Relaxed structures: CdIn4P4Se

In CdIn4P4Se, every In atom was replaced by Sc, Ga or Tl. Each began in the structure of CdIn4P4Se, and the atoms and the lattice relaxed within its symmetry.

CdIn4P4Se (R3m), relaxed in PBEsol (VASP):
{"group": "R3m", "cell": {"a": 4.175, "c": 51.513}, "sites": [["Cd", "3a", 0, 0, 0.0001], ["In", "3a", 0, 0, 0.2033], ["In", "3a", 0, 0, 0.4055], ["In", "3a", 0, 0, 0.6023], ["In", "3a", 0, 0, 0.8043], ["P", "3a", 0, 0, 0.1536], ["P", "3a", 0, 0, 0.5526], ["P", "3a", 0, 0, 0.7545], ["P", "3a", 0, 0, 0.9516], ["Se", "3a", 0, 0, 0.3547]]}

CdSc4P4Se (R3m), relaxed in PBEsol (VASP):
{"group": "R3m", "cell": {"a": 4.195, "c": 50.755}, "sites": [["Cd", "3a", 0, 0, 0.9998], ["P", "3a", 0, 0, 0.1533], ["P", "3a", 0, 0, 0.5522], ["P", "3a", 0, 0, 0.7544], ["P", "3a", 0, 0, 0.9507], ["Sc", "3a", 0, 0, 0.2036], ["Sc", "3a", 0, 0, 0.4058], ["Sc", "3a", 0, 0, 0.6025], ["Sc", "3a", 0, 0, 0.8047], ["Se", "3a", 0, 0, 0.3553]]}

CdTl4P4Se (R3m), relaxed in PBEsol (VASP):
{"group": "R3m", "cell": {"a": 4.259, "c": 52.355}, "sites": [["Cd", "3a", 0, 0, 0.0005], ["P", "3a", 0, 0, 0.1535], ["P", "3a", 0, 0, 0.553], ["P", "3a", 0, 0, 0.7538], ["P", "3a", 0, 0, 0.9525], ["Se", "3a", 0, 0, 0.3532], ["Tl", "3a", 0, 0, 0.2036], ["Tl", "3a", 0, 0, 0.405], ["Tl", "3a", 0, 0, 0.6031], ["Tl", "3a", 0, 0, 0.8041]]}

CdGa4P4Se (R3m), held on the lattice of CdIn4P4Se, relaxed in r2SCAN (VASP):
{"group": "R3m", "cell": {"a": 4.194, "c": 51.814}, "sites": [["Cd", "3a", 0, 0, 0.0003], ["Ga", "3a", 0, 0, 0.195], ["Ga", "3a", 0, 0, 0.4006], ["Ga", "3a", 0, 0, 0.592], ["Ga", "3a", 0, 0, 0.7978], ["P", "3a", 0, 0, 0.0518], ["P", "3a", 0, 0, 0.2435], ["P", "3a", 0, 0, 0.449], ["P", "3a", 0, 0, 0.8462], ["Se", "3a", 0, 0, 0.6413]]}

CdGa4P4Se (R3m), held on the lattice of CdIn4P4Se, relaxed in PBEsol (VASP):
{"group": "R3m", "cell": {"a": 4.175, "c": 51.512}, "sites": [["Cd", "3a", 0, 0, 0.9997], ["Ga", "3a", 0, 0, 0.2023], ["Ga", "3a", 0, 0, 0.4079], ["Ga", "3a", 0, 0, 0.5996], ["Ga", "3a", 0, 0, 0.8049], ["P", "3a", 0, 0, 0.1538], ["P", "3a", 0, 0, 0.5511], ["P", "3a", 0, 0, 0.7564], ["P", "3a", 0, 0, 0.9485], ["Se", "3a", 0, 0, 0.3583]]}
